Relaxed structures: I4/mmm Hf3Te2(001) on Fm-3m LaMg3(100)

2 cells of Hf3Te2(001) on 1 of LaMg3(100), with [110] along [011]; the film is strained by +1.5% and +1.5% in the plane and −0.7% along its normal. The learned potential PET-MAD placed the film on the substrate, for up to three pairs of terminations. DFT then relaxed up to 6 Å on each side of the interface, with the rest of the substrate held and the rest of the film rigid, and the same atoms of each slab alone.

The interface (12 Hf, 4 La, 12 Mg and 8 Te atoms), relaxed in r2SCAN+rVV10:
36
Lattice="5.2818 0 0 0 5.2818 0 0 0 44.8" pbc="T T F"
Mg 5.278 2.636 7.258
Mg 2.643 5.278 7.257
La 2.641 2.641 9.227
Mg 0 5.276 9.2
Mg 2.646 0.002 11.068
Mg 0.004 2.641 11.068
La 0 0 12.885
Mg 2.641 2.641 12.885
Mg 2.641 0 14.752
Mg 0 2.641 14.752
La 2.641 2.64 16.624
Mg 0.002 5.278 16.571
Mg 0.002 2.632 18.402
Mg 2.646 5.277 18.402
Mg 2.646 2.631 20.07
La 0.008 5.267 20.531
Te 0.028 2.602 22.603
Te 2.661 5.228 22.603
Hf 2.668 2.589 24.011
Hf 0.022 5.238 24.026
Hf 0.026 2.594 25.611
Hf 2.665 5.232 25.61
Hf 2.666 2.592 27.294
Hf 0.025 5.233 27.294
Te 0.023 2.59 28.595
Te 2.664 5.231 28.595
Te 2.665 2.59 31.675
Te 0.025 5.231 31.675
Hf 0.028 2.592 32.977
Hf 2.669 5.233 32.977
Hf 2.669 2.59 34.654
Hf 0.028 5.231 34.654
Hf 0.026 2.59 36.321
Hf 2.667 5.231 36.321
Te 2.667 2.588 37.627
Te 0.026 5.229 37.627

The slab of Fm-3m LaMg3(100) alone (4 La and 12 Mg atoms), relaxed in r2SCAN+rVV10:
16
Lattice="5.2818 0 0 0 5.2818 0 0 0 26.88" pbc="T T F"
Mg 5.278 2.636 6.888
Mg 2.643 5.278 6.887
Mg 0 5.276 8.83
La 2.641 2.641 8.857
Mg 2.646 0.002 10.697
Mg 0.004 2.641 10.698
La 0 0 12.515
Mg 2.641 2.641 12.515
Mg 2.641 0 14.382
Mg 0 2.641 14.382
La 2.641 2.641 16.225
Mg 0 5.281 16.242
Mg 2.64 0 18.102
Mg 0 2.639 18.102
Mg 2.641 2.64 19.806
La 5.281 5.28 20.032

The strained slab of I4/mmm Hf3Te2(001) alone (12 Hf and 8 Te atoms), relaxed in r2SCAN+rVV10:
20
Lattice="5.2818 0 0 0 5.2818 0 0 0 28" pbc="T T F"
Te 0.031 2.582 6.451
Te 2.672 5.223 6.451
Hf 2.672 2.582 7.772
Hf 0.031 5.223 7.772
Hf 0.031 2.582 9.455
Hf 2.672 5.223 9.455
Hf 2.672 2.583 11.159
Hf 0.031 5.224 11.159
Te 0.029 2.581 12.46
Te 2.669 5.222 12.46
Te 2.671 2.581 15.54
Te 0.03 5.221 15.54
Hf 0.033 2.583 16.842
Hf 2.674 5.223 16.842
Hf 2.674 2.581 18.519
Hf 0.034 5.222 18.519
Hf 0.031 2.581 20.186
Hf 2.672 5.222 20.186
Te 2.673 2.579 21.492
Te 0.032 5.22 21.492

The interface (12 Hf, 4 La, 12 Mg and 8 Te atoms), relaxed in r2SCAN+rVV10:
36
Lattice="5.2818 0 0 0 5.2818 0 0 0 43.2" pbc="T T F"
La 0.006 5.279 6.605
Mg 2.638 2.638 6.876
Mg 2.652 0.001 8.533
Mg 5.279 2.638 8.532
La 2.636 2.643 10.405
Mg 0.004 5.279 10.355
Mg 2.641 0 12.212
Mg 0 2.641 12.212
La 0 0 14.079
Mg 2.641 2.641 14.079
Mg 0 2.64 15.922
Mg 2.641 5.28 15.922
La 2.641 2.639 17.763
Mg 0 5.28 17.796
Mg 0.001 2.638 19.805
Mg 2.64 5.279 19.805
Te 2.642 2.636 21.558
Te 0.001 5.277 21.688
Hf 0.001 2.635 23.064
Hf 2.643 5.277 23.064
Hf 2.642 2.637 24.646
Hf 0.002 5.276 24.671
Hf 0.001 2.636 26.344
Hf 2.642 5.277 26.344
Te 2.64 2.634 27.645
Te 5.281 5.275 27.645
Te 0.001 2.634 30.725
Te 2.642 5.275 30.725
Hf 2.645 2.636 32.027
Hf 0.004 5.277 32.027
Hf 0.004 2.634 33.704
Hf 2.645 5.275 33.704
Hf 2.643 2.634 35.371
Hf 0.002 5.275 35.371
Te 0.003 2.632 36.677
Te 2.644 5.273 36.677

The slab of Fm-3m LaMg3(100) alone (4 La and 12 Mg atoms), relaxed in r2SCAN+rVV10:
16
Lattice="5.2818 0 0 0 5.2818 0 0 0 26.88" pbc="T T F"
La 0.006 5.279 6.892
Mg 2.638 2.638 7.163
Mg 2.652 0.001 8.82
Mg 5.279 2.638 8.819
Mg 0.004 5.279 10.642
La 2.636 2.643 10.692
Mg 2.641 0 12.498
Mg 0 2.641 12.498
La 0 0 14.366
Mg 2.641 2.641 14.366
Mg 2.641 0 16.196
Mg 0.001 2.641 16.196
La 2.642 2.641 18.041
Mg 0 0 18.093
Mg 0.001 2.643 20.078
Mg 2.642 5.28 20.077
